Relaxed structures from a DFT study of these cases:
- N on O's site with added H near the interface of amorphous Al2O3 on bixbyite In2O3(001)
- N on O's site near the interface of amorphous Al2O3 on bixbyite In2O3(001)

They can include metastable forms and reference structures, such as a clean host or a free molecule. Learned potentials proposed many of the starting structures, and made any amorphous part.

A periodic cell (Al44In48NO137, charge +3, net moment 2 μB), relaxed in r2SCAN:
230
Lattice="10.1571 0 0 0 10.1571 0 0 0 26.5713" pbc="T T T"
O 6.526 4.075 0.091
O 1.99 4.545 0.291
O 3.895 9.488 0.332
In 2.69 7.796 0.949
In 7.894 2.72 1.097
In 0.098 4.982 1.081
In 7.619 7.778 1.136
In 0.227 9.858 1.059
In 5.307 0.59 1.231
In 2.72 2.8 1.235
In 5.364 5.453 1.251
O 9.324 1.267 2.075
O 1.21 6.462 2.131
O 6.321 9.118 2.12
O 4.219 4.05 2.216
O 4.016 6.811 2.325
O 1.729 9.19 2.401
O 3.676 1.35 2.533
O 8.75 4.154 2.467
O 6.803 6.364 2.514
O 9.084 8.686 2.457
O 6.517 1.765 2.602
O 1.383 3.648 2.678
In 7.831 0.143 3.299
In 2.664 5.266 3.292
In 0.483 7.781 3.63
In 5.521 7.782 3.645
In 4.925 2.69 3.741
In 9.98 2.692 3.659
In 2.666 0.174 3.97
In 7.793 5.241 4.035
O 1.345 1.716 4.824
O 6.44 3.699 4.811
O 9.107 6.827 4.787
O 4.007 8.743 4.752
O 6.793 9.215 4.843
O 8.742 1.282 4.853
O 3.653 4.156 4.892
O 1.732 6.367 4.873
O 9.204 4.043 5.246
O 6.315 6.458 5.223
O 1.25 9.125 5.197
O 4.095 1.355 5.271
In 0.146 0.505 6.186
In 2.676 2.724 6.189
In 7.771 2.706 6.186
In 5.211 4.92 6.198
In 0.154 5.602 6.182
In 2.668 7.796 6.182
In 7.75 7.793 6.173
In 5.223 9.978 6.173
O 6.329 1.37 7.166
O 1.252 4.066 7.194
O 4.091 6.454 7.181
O 9.184 9.131 7.166
O 6.779 4.126 7.536
O 8.729 6.375 7.536
O 1.701 1.297 7.584
O 9.096 1.736 7.624
O 1.34 6.845 7.644
O 6.406 8.762 7.615
O 3.63 9.222 7.552
O 4.001 3.68 7.662
In 7.748 0.174 8.348
In 2.668 5.262 8.376
In 0.477 2.709 8.711
In 5.552 2.704 8.707
In 4.847 7.809 8.701
In 9.947 7.797 8.713
In 7.754 5.244 9.03
In 2.654 0.181 9.085
O 9.096 3.661 9.849
O 6.387 6.817 9.803
O 6.782 1.271 9.929
O 4.006 1.756 9.925
O 3.608 6.393 9.945
O 1.3 8.774 9.943
O 8.708 9.232 9.918
O 1.695 4.152 9.962
O 6.334 4.045 10.283
O 9.175 6.442 10.299
O 4.049 9.164 10.338
O 1.228 1.382 10.382
In 5.206 0.537 11.242
In 7.747 2.706 11.223
In 0.118 4.885 11.227
In 5.202 5.588 11.178
In 7.724 7.783 11.178
In 2.657 2.754 11.268
In 2.663 7.818 11.27
In 0.069 10.005 11.272
O 4.085 4.099 12.209
O 6.271 9.108 12.177
O 1.231 6.418 12.254
O 9.133 1.356 12.39
O 6.8 6.3 12.536
O 6.386 1.8 12.649
O 8.727 4.121 12.587
O 9.046 8.747 12.637
O 4.008 6.875 12.673
O 3.597 1.41 12.803
O 1.358 3.651 12.8
O 1.567 9.204 12.822
In 7.63 0.11 13.379
In 2.666 5.345 13.433
In 0.336 7.644 13.733
In 5.645 7.634 13.735
In 4.899 2.85 13.768
In 9.907 2.765 13.826
In 2.42 0.402 14.114
In 7.837 5.267 14.105
N 3.801 8.804 14.694
O 8.849 6.96 14.814
O 3.785 4.391 14.882
O 6.84 8.97 14.866
O 0.796 1.288 15.125
O 6.58 3.592 15.056
O 1.801 6.8 15.055
O 8.404 1.199 15.199
O 5.511 1.268 15.256
O 9.235 4.093 15.308
O 6.164 6.203 15.3
Al 6.988 2.023 15.794
Al 7.929 8.044 15.864
O 3.95 8.667 15.94
Al 9.695 0.518 16.22
O 3.079 1.05 16.205
Al 4.628 0.25 16.332
O 1.507 3.804 16.294
Al 6.03 4.775 16.287
Al 3.135 4.536 16.489
O 9.292 9.02 16.633
Al 10.07 4.667 16.716
Al 1.749 2.055 16.79
Al 1.666 6.994 16.797
O 4.708 3.903 17.162
O 0.046 6.373 17.21
O 7.481 4.851 17.392
O 7.212 7.685 17.416
O 7.222 2.028 17.543
O 0.428 1.171 17.616
O 2.861 5.913 17.569
O 5.573 9.902 17.648
O 1.458 8.412 17.861
O 9.723 3.845 18.307
Al 9.842 8.117 18.296
O 2.437 2.84 18.376
Al 7.951 3.402 18.449
Al 7.647 6.306 18.405
Al 5.859 8.254 18.614
Al 4.186 3.144 18.673
Al 6.488 0.796 18.793
O 4.109 7.926 18.859
O 6.206 6.551 19.326
Al 2.58 8.693 19.253
Al 0.692 0.705 19.353
O 4.947 1.716 19.375
Al 1.063 3.607 19.377
Al 3.328 6.177 19.44
O 8.941 6.946 19.449
O 9.68 9.518 19.507
O 2.404 0.24 19.669
O 6.863 3.879 19.708
O 4.264 4.543 19.689
O 6.777 9.384 19.659
O 7.713 1.454 19.999
O 0.327 2.212 20.216
O 1.838 4.944 20.163
O 2.078 7.341 20.235
Al 5.965 5.337 20.607
Al 8.225 9.818 20.685
Al 3.968 0.985 20.819
Al 6.548 2.58 20.974
O 4.316 6.311 21.169
Al 8.613 6.792 21.275
O 3.133 2.476 21.485
Al 3.766 4.215 21.476
Al 1.672 6.185 21.634
O 5.584 1.239 21.74
Al 9.343 2.286 21.655
O 7.346 5.682 21.692
O 3.74 9.523 21.74
O 5.498 3.962 21.808
O 7.932 8.373 21.805
O 9.224 0.53 21.976
O 10.08 6.12 22.012
O 7.824 2.97 22.111
Al 4.021 7.743 22.201
O 0.203 3.423 22.54
O 2.521 4.694 22.623
Al 1.875 2.877 22.841
O 2.419 7.379 22.828
O 1.513 0.994 22.916
Al 6.98 4.248 23.122
Al 2.947 0.008 23.201
Al 0.038 0.076 23.405
Al 9.988 4.982 23.439
Al 6.976 8.308 23.364
Al 5.761 1.195 23.502
O 5.247 7.777 23.475
O 0.132 8.573 23.938
O 6.946 10.043 23.968
O 4.126 0.94 24.1
O 6.154 5.436 24.143
O 6.192 2.756 24.15
O 8.457 4.687 24.179
O 7.98 7.382 24.44
Al 1.777 7.716 24.538
O 1.721 3.178 24.608
O 0.907 5.888 24.557
O 2.51 9.369 24.647
O 9.524 1.089 24.75
Al 4.861 6.378 24.895
Al 2.372 4.91 25.198
O 4.149 4.606 25.294
Al 7.503 5.804 25.29
Al 7.963 0.385 25.373
O 3.162 6.823 25.428
Al 9.471 7.794 25.403
Al 0.506 2.28 25.569
Al 5.301 3.285 25.581
Al 3.247 0.494 25.75
O 6.043 6.758 26.284
O 0.907 8.089 26.31
O 8.642 9.18 26.3
O 4.244 2.027 26.42
O 1.617 1.188 26.517
O 6.957 1.214 26.487
O 9.62 3.255 26.541
O 8.817 6.363 26.547

A periodic cell (Al44In48NO137, charge +3, net moment 2 μB), relaxed in r2SCAN:
230
Lattice="10.1571 0 0 0 10.1571 0 0 0 26.5713" pbc="T T T"
O 6.522 4.077 0.088
O 1.985 4.547 0.289
O 3.891 9.489 0.329
In 2.687 7.797 0.947
In 7.891 2.723 1.097
In 0.094 4.985 1.077
In 7.616 7.78 1.135
In 0.225 9.858 1.057
In 5.303 0.591 1.23
In 2.718 2.802 1.233
In 5.361 5.455 1.249
O 9.323 1.268 2.074
O 1.209 6.463 2.13
O 6.319 9.12 2.12
O 4.219 4.051 2.215
O 4.016 6.813 2.324
O 1.729 9.191 2.401
O 3.676 1.352 2.533
O 8.751 4.156 2.466
O 6.803 6.364 2.513
O 9.084 8.686 2.455
O 6.517 1.766 2.601
O 1.385 3.649 2.678
In 7.832 0.145 3.298
In 2.665 5.267 3.292
In 0.485 7.783 3.63
In 5.524 7.782 3.646
In 4.928 2.693 3.74
In 9.983 2.692 3.658
In 2.67 0.174 3.97
In 7.798 5.243 4.035
O 1.351 1.718 4.826
O 6.446 3.699 4.81
O 9.113 6.827 4.787
O 4.012 8.744 4.753
O 6.799 9.214 4.843
O 8.748 1.282 4.852
O 3.659 4.159 4.893
O 1.737 6.369 4.874
O 9.21 4.045 5.245
O 6.322 6.459 5.224
O 1.257 9.125 5.198
O 4.101 1.356 5.27
In 0.155 0.506 6.186
In 2.684 2.725 6.19
In 7.78 2.707 6.186
In 5.219 4.919 6.199
In 0.163 5.601 6.183
In 2.676 7.797 6.183
In 7.759 7.794 6.173
In 5.231 9.98 6.173
O 6.339 1.371 7.166
O 1.262 4.068 7.197
O 4.1 6.453 7.185
O 9.196 9.13 7.167
O 6.79 4.127 7.536
O 8.742 6.377 7.536
O 1.714 1.296 7.588
O 9.108 1.738 7.623
O 1.353 6.846 7.649
O 6.417 8.764 7.614
O 3.64 9.222 7.553
O 4.012 3.678 7.664
In 7.761 0.174 8.346
In 2.681 5.261 8.383
In 0.492 2.708 8.713
In 5.565 2.704 8.709
In 4.861 7.808 8.7
In 9.963 7.8 8.717
In 7.768 5.243 9.029
In 2.671 0.183 9.089
O 9.112 3.662 9.845
O 6.402 6.818 9.801
O 6.798 1.269 9.925
O 4.02 1.758 9.937
O 8.726 9.233 9.917
O 1.714 4.143 9.966
O 3.625 6.393 9.955
O 1.319 8.774 9.959
O 6.349 4.044 10.282
O 9.192 6.441 10.298
O 4.071 9.166 10.334
O 1.246 1.379 10.39
In 5.226 0.535 11.245
In 7.767 2.704 11.219
In 0.14 4.884 11.224
In 5.217 5.587 11.178
In 7.742 7.783 11.174
In 2.672 2.747 11.284
In 2.692 7.824 11.281
In 0.091 10.003 11.279
O 4.098 4.106 12.215
O 1.256 6.418 12.242
O 6.285 9.099 12.183
O 9.151 1.349 12.39
O 6.829 6.273 12.521
O 6.404 1.805 12.635
O 8.765 4.106 12.585
O 9.073 8.75 12.63
O 4.026 6.914 12.707
O 3.615 1.391 12.831
O 1.385 3.648 12.812
O 1.629 9.179 12.873
In 7.64 0.11 13.381
In 2.679 5.357 13.442
In 0.348 7.636 13.724
In 5.7 7.593 13.742
In 9.941 2.745 13.828
In 4.913 2.857 13.77
In 7.874 5.244 14.099
In 2.463 0.38 14.172
O 8.869 6.95 14.795
O 3.826 4.437 14.889
O 6.854 8.957 14.855
O 6.593 3.603 15.044
O 0.822 1.262 15.137
O 1.733 6.72 15.065
O 8.436 1.192 15.19
O 5.576 1.285 15.206
O 9.229 4.045 15.32
O 6.275 6.199 15.313
O 4.056 7.861 15.444
N 3.741 9.044 15.425
Al 7.035 2.044 15.773
Al 7.925 8.008 15.854
Al 9.713 0.497 16.218
O 3.151 1.278 16.211
Al 4.627 0.358 16.295
O 1.497 3.83 16.295
Al 6.047 4.773 16.289
Al 3.136 4.548 16.482
O 9.285 9.007 16.626
Al 10.043 4.655 16.727
Al 1.735 2.101 16.813
Al 1.616 6.957 16.804
O 4.71 3.926 17.171
O 10.152 6.361 17.227
O 7.494 4.834 17.403
O 7.218 7.683 17.421
O 7.208 2.023 17.527
O 0.431 1.168 17.617
O 2.828 5.904 17.583
O 5.525 9.887 17.6
O 1.439 8.397 17.846
O 9.713 3.829 18.321
Al 9.814 8.122 18.293
O 2.411 2.865 18.403
Al 7.646 6.298 18.409
Al 7.941 3.377 18.466
Al 5.841 8.244 18.587
Al 4.167 3.151 18.668
Al 6.453 0.789 18.761
O 4.09 7.918 18.83
Al 2.565 8.689 19.233
O 6.19 6.544 19.31
Al 0.679 0.708 19.356
O 4.92 1.709 19.355
Al 1.047 3.615 19.399
Al 3.313 6.177 19.44
O 8.927 6.953 19.46
O 9.659 9.525 19.499
O 6.749 9.387 19.629
O 2.389 0.234 19.661
O 6.839 3.877 19.706
O 4.245 4.543 19.696
O 7.684 1.457 19.972
O 0.313 2.21 20.228
O 1.82 4.952 20.185
O 2.069 7.348 20.234
Al 5.947 5.339 20.601
Al 8.197 9.826 20.668
Al 3.953 0.985 20.81
Al 6.536 2.58 20.967
O 4.308 6.321 21.163
Al 8.597 6.8 21.278
O 3.12 2.474 21.486
Al 3.754 4.213 21.48
Al 1.659 6.194 21.636
O 5.572 1.24 21.731
Al 9.34 2.288 21.67
O 7.332 5.684 21.685
O 3.728 9.528 21.738
O 5.486 3.964 21.809
O 7.904 8.383 21.794
O 9.201 0.531 21.971
O 10.066 6.131 22.018
O 7.814 2.972 22.102
Al 4.01 7.749 22.198
O 0.196 3.43 22.547
O 2.519 4.695 22.635
Al 1.868 2.879 22.846
O 2.409 7.383 22.828
O 1.495 0.995 22.912
Al 6.967 4.253 23.114
Al 2.932 0.013 23.198
Al 0.021 0.076 23.398
Al 9.977 4.99 23.441
Al 6.96 8.314 23.361
Al 5.748 1.199 23.495
O 5.234 7.782 23.475
O 0.123 8.575 23.935
O 6.932 10.049 23.967
O 4.113 0.948 24.094
O 6.183 2.759 24.146
O 6.144 5.44 24.139
O 8.445 4.69 24.175
O 7.971 7.387 24.433
Al 1.769 7.72 24.539
O 1.718 3.174 24.612
O 0.9 5.889 24.559
O 2.502 9.372 24.645
O 9.514 1.091 24.745
Al 4.852 6.381 24.894
Al 2.366 4.909 25.194
O 4.144 4.609 25.298
Al 7.493 5.809 25.285
Al 7.952 0.388 25.371
O 3.154 6.826 25.427
Al 9.461 7.798 25.4
Al 0.499 2.278 25.568
Al 5.297 3.287 25.58
Al 3.241 0.496 25.747
O 6.038 6.761 26.281
O 0.899 8.092 26.308
O 8.633 9.184 26.297
O 4.24 2.027 26.417
O 1.61 1.188 26.517
O 6.95 1.219 26.487
O 9.615 3.257 26.537
O 8.81 6.366 26.541

A periodic cell (Al44In48NO137, charge +2, net moment 1 μB), relaxed in r2SCAN:
230
Lattice="10.1571 0 0 0 10.1571 0 0 0 26.5713" pbc="T T T"
O 6.516 4.063 0.099
O 1.982 4.543 0.277
O 3.89 9.484 0.333
In 2.683 7.791 0.946
In 7.888 2.713 1.099
In 0.093 4.975 1.078
In 7.614 7.773 1.133
In 0.222 9.855 1.058
In 5.301 0.587 1.233
In 2.714 2.8 1.23
In 5.356 5.449 1.246
O 9.317 1.262 2.075
O 1.202 6.458 2.127
O 6.315 9.112 2.116
O 4.211 4.048 2.215
O 4.01 6.806 2.318
O 1.722 9.185 2.398
O 3.666 1.347 2.53
O 8.742 4.151 2.465
O 6.797 6.359 2.509
O 9.078 8.681 2.455
O 6.509 1.759 2.603
O 1.371 3.646 2.669
In 7.823 0.137 3.304
In 2.656 5.261 3.295
In 0.474 7.774 3.633
In 5.513 7.777 3.647
In 4.914 2.685 3.744
In 9.972 2.689 3.663
In 2.657 0.169 3.972
In 7.783 5.236 4.038
O 3.994 8.737 4.744
O 1.335 1.71 4.819
O 6.431 3.692 4.81
O 9.095 6.823 4.785
O 6.782 9.207 4.84
O 8.733 1.279 4.852
O 3.643 4.147 4.888
O 1.719 6.362 4.868
O 9.192 4.039 5.245
O 6.306 6.45 5.217
O 1.238 9.121 5.193
O 4.085 1.348 5.267
In 0.135 0.499 6.194
In 2.665 2.715 6.196
In 7.76 2.701 6.197
In 5.201 4.913 6.204
In 0.14 5.597 6.191
In 2.654 7.79 6.186
In 7.738 7.787 6.182
In 5.211 9.971 6.181
O 6.319 1.365 7.165
O 1.239 4.056 7.189
O 4.077 6.449 7.166
O 9.169 9.124 7.165
O 6.769 4.123 7.538
O 8.71 6.366 7.535
O 3.617 9.216 7.541
O 1.69 1.289 7.575
O 9.087 1.729 7.623
O 1.318 6.836 7.635
O 6.391 8.755 7.612
O 3.994 3.673 7.653
In 7.734 0.168 8.365
In 2.654 5.252 8.381
In 0.467 2.7 8.724
In 5.54 2.701 8.723
In 4.831 7.799 8.71
In 9.926 7.787 8.729
In 7.734 5.244 9.047
In 2.641 0.173 9.087
O 9.079 3.653 9.847
O 6.373 6.815 9.809
O 6.765 1.274 9.929
O 3.989 1.748 9.912
O 3.595 6.385 9.918
O 1.288 8.765 9.918
O 8.691 9.221 9.922
O 1.681 4.135 9.96
O 6.32 4.05 10.287
O 9.15 6.434 10.305
O 4.037 9.158 10.325
O 1.214 1.371 10.369
In 7.733 2.704 11.238
In 0.102 4.87 11.237
In 5.185 5.59 11.207
In 7.692 7.782 11.212
In 5.179 0.536 11.262
In 2.644 2.733 11.286
In 2.646 7.808 11.266
In 0.067 9.993 11.284
O 4.084 4.064 12.208
O 1.209 6.402 12.241
O 6.251 9.12 12.18
O 9.127 1.354 12.385
O 8.712 4.114 12.596
O 6.762 6.333 12.571
O 3.985 6.83 12.616
O 9.039 8.74 12.635
O 6.38 1.803 12.65
O 3.583 1.393 12.786
O 1.34 3.65 12.792
O 1.56 9.185 12.772
In 7.621 0.111 13.38
In 2.664 5.332 13.417
In 0.346 7.643 13.722
In 9.912 2.746 13.845
In 4.884 2.814 13.794
In 5.546 7.674 13.806
In 7.83 5.285 14.103
In 2.519 0.275 14.152
N 3.922 8.863 14.712
O 8.887 6.945 14.829
O 3.805 4.404 14.87
O 6.905 8.979 14.862
O 1.82 6.787 15.035
O 0.86 1.258 15.104
O 6.595 3.581 15.065
O 8.446 1.232 15.201
O 5.534 1.24 15.261
O 9.268 4.123 15.305
O 6.183 6.205 15.31
Al 6.996 2.006 15.802
Al 7.968 8.052 15.854
O 3.98 8.632 16.051
Al 9.745 0.521 16.194
Al 4.61 0.175 16.308
O 3.148 1.133 16.279
O 1.537 3.826 16.302
Al 6.046 4.774 16.279
Al 3.16 4.566 16.474
O 9.337 9.027 16.62
Al 10.115 4.711 16.702
Al 1.783 2.072 16.785
Al 1.746 7.054 16.77
O 4.72 3.92 17.159
O 0.116 6.415 17.215
O 7.494 4.872 17.389
O 7.248 7.708 17.413
O 0.446 1.195 17.604
O 7.25 2.046 17.554
O 2.898 5.939 17.569
O 5.602 9.931 17.651
O 1.494 8.45 17.86
O 9.747 3.888 18.302
Al 9.881 8.109 18.272
O 2.441 2.857 18.401
Al 7.977 3.437 18.426
Al 7.654 6.327 18.398
Al 5.874 8.286 18.582
Al 4.192 3.147 18.655
Al 6.511 0.809 18.787
O 4.134 7.947 18.895
Al 0.708 0.717 19.33
O 6.214 6.564 19.319
Al 2.6 8.713 19.252
O 4.979 1.75 19.398
Al 1.075 3.621 19.374
Al 3.367 6.202 19.425
O 8.957 6.946 19.443
O 9.705 9.519 19.497
O 2.422 0.259 19.684
O 6.899 3.886 19.709
O 4.287 4.553 19.675
O 6.797 9.389 19.656
O 7.73 1.448 20.021
O 0.327 2.22 20.202
O 1.868 4.936 20.193
O 2.089 7.347 20.224
Al 5.975 5.331 20.586
Al 8.245 9.817 20.669
Al 3.967 0.997 20.811
Al 6.54 2.576 20.959
O 4.317 6.307 21.172
Al 8.617 6.792 21.258
O 3.132 2.485 21.488
Al 3.755 4.234 21.457
Al 9.327 2.284 21.625
Al 1.679 6.193 21.619
O 5.579 1.239 21.747
O 7.347 5.688 21.69
O 3.745 9.526 21.743
O 5.495 3.965 21.797
O 7.946 8.373 21.8
O 9.234 0.53 21.974
O 10.085 6.123 22.002
O 7.813 2.965 22.112
Al 4.024 7.748 22.19
O 0.196 3.418 22.524
O 2.528 4.697 22.645
Al 1.872 2.881 22.83
O 2.421 7.384 22.821
O 1.52 0.997 22.924
Al 6.974 4.25 23.106
Al 2.953 0.011 23.2
Al 6.981 8.308 23.348
Al 0.042 0.081 23.399
Al 9.988 4.98 23.421
Al 5.764 1.197 23.499
O 5.251 7.776 23.468
O 0.133 8.577 23.937
O 6.947 10.041 23.965
O 4.133 0.935 24.109
O 6.152 5.432 24.141
O 6.189 2.757 24.154
O 8.457 4.691 24.168
O 7.979 7.386 24.435
Al 1.777 7.717 24.527
O 1.71 3.178 24.601
O 0.899 5.893 24.551
O 2.512 9.367 24.644
O 9.523 1.084 24.751
Al 4.86 6.377 24.888
Al 2.367 4.907 25.179
O 4.147 4.605 25.299
Al 7.506 5.809 25.275
Al 7.962 0.379 25.37
O 3.16 6.822 25.418
Al 9.473 7.791 25.397
Al 0.501 2.278 25.564
Al 5.297 3.282 25.58
Al 3.245 0.49 25.748
O 6.042 6.755 26.278
O 0.906 8.089 26.308
O 8.641 9.175 26.298
O 4.24 2.024 26.421
O 1.613 1.188 26.513
O 6.955 1.204 26.489
O 9.613 3.248 26.539
O 8.815 6.36 26.541

A periodic cell (Al44In48NO137, charge +1), relaxed in r2SCAN:
230
Lattice="10.1571 0 0 0 10.1571 0 0 0 26.5713" pbc="T T T"
O 6.497 4.047 0.12
O 1.981 4.538 0.289
O 3.884 9.489 0.343
In 2.68 7.79 0.944
In 7.886 2.711 1.101
In 0.086 4.974 1.074
In 7.604 7.771 1.127
In 0.217 9.852 1.058
In 5.298 0.592 1.235
In 2.707 2.793 1.235
In 5.346 5.448 1.244
O 9.315 1.258 2.086
O 1.193 6.452 2.135
O 6.308 9.111 2.121
O 4.201 4.049 2.226
O 4.002 6.806 2.324
O 1.715 9.183 2.406
O 3.66 1.345 2.54
O 8.738 4.15 2.469
O 6.789 6.357 2.512
O 9.069 8.677 2.458
O 6.503 1.757 2.614
O 1.366 3.639 2.679
In 7.818 0.134 3.31
In 2.647 5.258 3.302
In 0.466 7.771 3.638
In 9.964 2.687 3.673
In 5.506 7.776 3.652
In 4.907 2.686 3.753
In 2.649 0.166 3.982
In 7.774 5.235 4.043
O 1.327 1.708 4.831
O 6.424 3.691 4.819
O 9.087 6.821 4.793
O 3.986 8.732 4.754
O 6.773 9.205 4.846
O 8.724 1.279 4.861
O 3.635 4.147 4.899
O 1.711 6.362 4.878
O 6.295 6.448 5.225
O 1.229 9.119 5.202
O 4.076 1.346 5.275
O 9.183 4.039 5.252
In 0.126 0.497 6.208
In 2.656 2.716 6.21
In 7.751 2.702 6.213
In 5.192 4.912 6.221
In 0.13 5.597 6.207
In 2.644 7.788 6.204
In 7.729 7.785 6.194
In 5.201 9.969 6.193
O 6.307 1.366 7.174
O 1.232 4.056 7.199
O 4.067 6.447 7.189
O 9.159 9.121 7.173
O 6.759 4.124 7.548
O 8.698 6.363 7.546
O 3.606 9.217 7.55
O 1.682 1.29 7.586
O 9.079 1.726 7.632
O 6.378 8.753 7.616
O 3.984 3.671 7.666
O 1.307 6.834 7.651
In 7.721 0.165 8.38
In 2.646 5.251 8.409
In 0.457 2.702 8.743
In 5.527 2.701 8.747
In 4.824 7.801 8.733
In 9.91 7.786 8.753
In 2.632 0.178 9.105
In 7.718 5.247 9.071
O 9.064 3.654 9.85
O 6.362 6.822 9.825
O 6.747 1.269 9.935
O 3.973 1.752 9.941
O 1.279 8.771 9.924
O 8.671 9.213 9.929
O 1.672 4.129 9.968
O 3.59 6.386 9.952
O 6.301 4.055 10.295
O 9.136 6.432 10.319
O 4.03 9.163 10.324
O 1.205 1.372 10.382
In 5.163 0.533 11.295
In 2.631 2.733 11.327
In 7.715 2.702 11.253
In 0.092 4.871 11.256
In 5.174 5.599 11.251
In 2.643 7.821 11.288
In 7.675 7.779 11.255
In 0.056 9.996 11.299
O 4.063 4.073 12.234
O 1.213 6.412 12.232
O 6.208 9.105 12.226
O 9.109 1.355 12.386
O 6.35 1.808 12.645
O 8.701 4.1 12.589
O 6.746 6.312 12.573
O 9.046 8.758 12.626
O 3.981 6.905 12.689
O 3.556 1.354 12.834
O 1.32 3.666 12.791
O 1.581 9.169 12.78
In 7.598 0.106 13.398
In 2.638 5.366 13.457
In 0.352 7.642 13.745
In 9.908 2.743 13.86
In 4.844 2.793 13.851
In 5.574 7.608 13.922
In 7.816 5.236 14.117
In 2.524 0.2 14.214
O 8.858 6.94 14.716
O 3.769 4.408 14.873
O 6.942 8.933 14.856
O 0.902 1.302 15.109
O 6.56 3.511 15.085
O 1.696 6.698 15.104
O 5.561 1.145 15.199
O 8.469 1.238 15.186
O 9.265 4.13 15.299
O 6.226 6.096 15.296
O 4.138 7.832 15.53
N 3.387 9.112 15.728
Al 6.987 1.944 15.802
Al 8.057 8.031 15.852
Al 9.784 0.539 16.176
Al 4.523 0.289 16.341
O 3.262 1.504 16.343
Al 6.037 4.717 16.317
O 1.484 3.936 16.364
Al 3.121 4.634 16.472
Al 2.54 7.516 16.477
O 9.411 9.042 16.546
Al 10.046 4.825 16.704
Al 1.757 2.187 16.806
O 4.67 3.936 17.165
O 9.601 6.44 17.296
O 7.449 4.798 17.393
O 7.238 7.731 17.357
O 2.963 6.041 17.516
O 0.464 1.217 17.588
O 7.233 1.989 17.552
O 5.535 9.9 17.624
O 1.554 8.326 17.83
Al 9.951 8.051 18.214
O 9.714 3.891 18.3
Al 7.891 6.345 18.259
Al 7.951 3.41 18.41
O 2.377 2.884 18.457
Al 5.92 8.207 18.538
Al 4.139 3.12 18.631
Al 6.475 0.76 18.77
O 4.155 7.926 18.852
O 6.353 6.505 19.233
Al 2.613 8.699 19.237
Al 0.723 0.735 19.308
O 4.95 1.728 19.385
Al 1.017 3.652 19.375
Al 3.361 6.192 19.388
O 9.742 9.531 19.442
O 8.984 7.049 19.545
O 6.801 9.348 19.614
O 2.434 0.249 19.666
O 6.895 3.824 19.72
O 4.256 4.528 19.668
O 7.707 1.396 20.027
O 1.804 4.997 20.143
O 0.312 2.222 20.205
O 2.16 7.375 20.276
Al 6.032 5.319 20.516
Al 8.264 9.779 20.613
Al 3.955 0.987 20.795
Al 6.544 2.541 20.957
O 4.38 6.306 21.136
Al 8.608 6.805 21.269
O 3.138 2.478 21.494
Al 3.796 4.229 21.451
Al 9.322 2.261 21.62
Al 1.669 6.194 21.601
O 5.561 1.227 21.748
O 7.361 5.664 21.698
O 3.743 9.52 21.745
O 5.516 3.958 21.792
O 7.921 8.384 21.817
O 9.251 0.502 21.955
O 10.085 6.136 22.032
O 7.809 2.929 22.129
Al 4.024 7.73 22.153
O 0.19 3.406 22.529
O 2.528 4.693 22.598
Al 1.876 2.883 22.811
O 2.441 7.354 22.836
O 1.526 0.992 22.937
Al 6.975 4.265 23.073
Al 2.961 0.002 23.2
Al 6.963 8.319 23.346
Al 0.044 0.071 23.385
Al 9.992 4.976 23.417
Al 5.758 1.202 23.494
O 5.235 7.769 23.469
O 0.141 8.57 23.942
O 6.932 10.045 23.979
O 4.132 0.929 24.121
O 6.15 5.425 24.147
O 6.185 2.754 24.161
O 8.459 4.695 24.167
O 7.968 7.401 24.442
Al 1.784 7.707 24.522
O 1.715 3.183 24.594
O 0.905 5.882 24.564
O 2.515 9.358 24.649
O 9.522 1.076 24.744
Al 4.857 6.387 24.875
Al 2.362 4.901 25.191
O 4.139 4.609 25.296
Al 7.508 5.817 25.257
Al 7.958 0.381 25.366
O 3.16 6.826 25.444
Al 9.472 7.796 25.395
Al 0.501 2.275 25.547
Al 5.291 3.286 25.575
Al 3.244 0.487 25.745
O 6.039 6.754 26.281
O 0.898 8.091 26.32
O 8.639 9.177 26.302
O 4.237 2.027 26.429
O 1.61 1.188 26.511
O 6.963 1.194 26.505
O 9.616 3.238 26.54
O 8.811 6.359 26.539
